Relaxed structures: MgAuZn2

In MgAuZn2, one Zn atom in 16 was replaced by Al or Cd. All runs used one cell of 32 atoms, in which the atoms and the lattice relaxed.

MgAuZn2 (I4/mmm), relaxed in r2SCAN:
{"group": "I4/mmm", "cell": {"a": 4.046, "c": 7.656}, "sites": [["Au", "2b", 0, 0, 0.5], ["Mg", "2a", 0, 0, 0], ["Zn", "4d", 0, 0.5, 0.25]]}

MgAuZn2 (I4/mmm), relaxed in PBEsol:
{"group": "I4/mmm", "cell": {"a": 4.03, "c": 7.621}, "sites": [["Au", "2b", 0, 0, 0.5], ["Mg", "2a", 0, 0, 0], ["Zn", "4d", 0, 0.5, 0.25]]}

MgAuZn2 (I4/mmm), relaxed in HSE06:
{"group": "I4/mmm", "cell": {"a": 4.08, "c": 7.713}, "sites": [["Au", "2b", 0, 0, 0.5], ["Mg", "2a", 0, 0, 0], ["Zn", "4d", 0, 0.5, 0.25]]}

MgAuZn2 (I4/mmm), relaxed in HISS:
{"group": "I4/mmm", "cell": {"a": 4.072, "c": 7.662}, "sites": [["Au", "2b", 0, 0, 0.5], ["Mg", "2a", 0, 0, 0], ["Zn", "4d", 0, 0.5, 0.25]]}

Al substituting for Zn in MgAuZn2 (I4/mmm), 1 in 16, relaxed in r2SCAN:
{"group": "I-4m2", "cell": {"a": 8.126, "c": 15.246}, "sites": [["Al", "2c", 0, 0.5, 0.25], ["Au", "8i", 0, 0.2514, 0.8753], ["Au", "8i", 0, 0.2549, 0.3733], ["Mg", "8i", 0, 0.2442, 0.1222], ["Mg", "8i", 0, 0.2481, 0.6259], ["Zn", "2a", 0, 0, 0], ["Zn", "2b", 0, 0, 0.5], ["Zn", "2d", 0, 0.5, 0.75], ["Zn", "4e", 0, 0, 0.2495], ["Zn", "4f", 0, 0.5, 0.501], ["Zn", "8g", 0.2475, 0.2475, 0.5], ["Zn", "8h", 0.2498, 0.2502, 0.75]]}

Al substituting for Zn in MgAuZn2 (I4/mmm), 1 in 16, relaxed in PBEsol:
{"group": "I-4m2", "cell": {"a": 8.09, "c": 15.221}, "sites": [["Al", "2a", 0, 0, 0], ["Au", "8i", 0, 0.2453, 0.1232], ["Au", "8i", 0, 0.2484, 0.6253], ["Mg", "8i", 0, 0.2519, 0.3757], ["Mg", "8i", 0, 0.2559, 0.872], ["Zn", "2b", 0, 0, 0.5], ["Zn", "2c", 0, 0.5, 0.25], ["Zn", "2d", 0, 0.5, 0.75], ["Zn", "4e", 0, 0, 0.2508], ["Zn", "4f", 0, 0.5, 0.5006], ["Zn", "8g", 0.2496, 0.2496, 0.5], ["Zn", "8h", 0.2472, 0.2528, 0.25]]}

Al substituting for Zn in MgAuZn2 (I4/mmm), 1 in 16, relaxed in HSE06:
{"group": "I-4m2", "cell": {"a": 8.202, "c": 15.307}, "sites": [["Al", "2c", 0, 0.5, 0.25], ["Au", "8i", 0, 0.2507, 0.8752], ["Au", "8i", 0, 0.2547, 0.3732], ["Mg", "8i", 0, 0.2449, 0.1225], ["Mg", "8i", 0, 0.2485, 0.626], ["Zn", "2a", 0, 0, 0], ["Zn", "2b", 0, 0, 0.5], ["Zn", "2d", 0, 0.5, 0.75], ["Zn", "4e", 0, 0, 0.2496], ["Zn", "4f", 0, 0.5, 0.5011], ["Zn", "8g", 0.2478, 0.2478, 0.5], ["Zn", "8h", 0.25, 0.25, 0.75]]}

Al substituting for Zn in MgAuZn2 (I4/mmm), 1 in 16, relaxed in HISS:
{"group": "I-4m2", "cell": {"a": 8.184, "c": 15.207}, "sites": [["Al", "2a", 0, 0, 0], ["Au", "8i", 0, 0.2454, 0.1232], ["Au", "8i", 0, 0.2493, 0.6252], ["Mg", "8i", 0, 0.2515, 0.376], ["Mg", "8i", 0, 0.2552, 0.8724], ["Zn", "2b", 0, 0, 0.5], ["Zn", "2c", 0, 0.5, 0.25], ["Zn", "2d", 0, 0.5, 0.75], ["Zn", "4e", 0, 0, 0.2511], ["Zn", "4f", 0, 0.5, 0.5005], ["Zn", "8g", 0.2499, 0.2499, 0.5], ["Zn", "8h", 0.2478, 0.2522, 0.25]]}

Cd substituting for Zn in MgAuZn2 (I4/mmm), 1 in 16, relaxed in r2SCAN:
{"group": "I-4m2", "cell": {"a": 8.125, "c": 15.407}, "sites": [["Au", "8i", 0, 0.2447, 0.3788], ["Au", "8i", 0, 0.2508, 0.8751], ["Cd", "2c", 0, 0.5, 0.25], ["Mg", "8i", 0, 0.2445, 0.1239], ["Mg", "8i", 0, 0.2519, 0.6236], ["Zn", "2a", 0, 0, 0], ["Zn", "2b", 0, 0, 0.5], ["Zn", "2d", 0, 0.5, 0.75], ["Zn", "4e", 0, 0, 0.252], ["Zn", "4f", 0, 0.5, 0.0016], ["Zn", "8g", 0.2485, 0.2485, 0], ["Zn", "8h", 0.2465, 0.2535, 0.75]]}

Cd substituting for Zn in MgAuZn2 (I4/mmm), 1 in 16, relaxed in PBEsol:
{"group": "I-4m2", "cell": {"a": 8.092, "c": 15.334}, "sites": [["Au", "8i", 0, 0.2448, 0.3786], ["Au", "8i", 0, 0.2507, 0.875], ["Cd", "2c", 0, 0.5, 0.25], ["Mg", "8i", 0, 0.2451, 0.1239], ["Mg", "8i", 0, 0.2517, 0.6237], ["Zn", "2a", 0, 0, 0], ["Zn", "2b", 0, 0, 0.5], ["Zn", "2d", 0, 0.5, 0.75], ["Zn", "4e", 0, 0, 0.2517], ["Zn", "4f", 0, 0.5, 0.0013], ["Zn", "8g", 0.2486, 0.2486, 0], ["Zn", "8h", 0.2468, 0.2532, 0.75]]}

Cd substituting for Zn in MgAuZn2 (I4/mmm), 1 in 16, relaxed in HSE06:
{"group": "I-4m2", "cell": {"a": 8.195, "c": 15.517}, "sites": [["Au", "8i", 0, 0.2451, 0.3788], ["Au", "8i", 0, 0.2509, 0.8751], ["Cd", "2c", 0, 0.5, 0.25], ["Mg", "8i", 0, 0.2447, 0.1241], ["Mg", "8i", 0, 0.2516, 0.6237], ["Zn", "2a", 0, 0, 0], ["Zn", "2b", 0, 0, 0.5], ["Zn", "2d", 0, 0.5, 0.75], ["Zn", "4e", 0, 0, 0.2519], ["Zn", "4f", 0, 0.5, 0.0015], ["Zn", "8g", 0.2484, 0.2484, 0], ["Zn", "8h", 0.2468, 0.2532, 0.75]]}

Cd substituting for Zn in MgAuZn2 (I4/mmm), 1 in 16, relaxed in HISS:
{"group": "I-4m2", "cell": {"a": 8.178, "c": 15.418}, "sites": [["Au", "8i", 0, 0.245, 0.3786], ["Au", "8i", 0, 0.2509, 0.8751], ["Cd", "2c", 0, 0.5, 0.25], ["Mg", "8i", 0, 0.2447, 0.124], ["Mg", "8i", 0, 0.2516, 0.6236], ["Zn", "2a", 0, 0, 0], ["Zn", "2b", 0, 0, 0.5], ["Zn", "2d", 0, 0.5, 0.75], ["Zn", "4e", 0, 0, 0.2518], ["Zn", "4f", 0, 0.5, 0.0015], ["Zn", "8g", 0.2486, 0.2486, 0], ["Zn", "8h", 0.2469, 0.2531, 0.75]]}
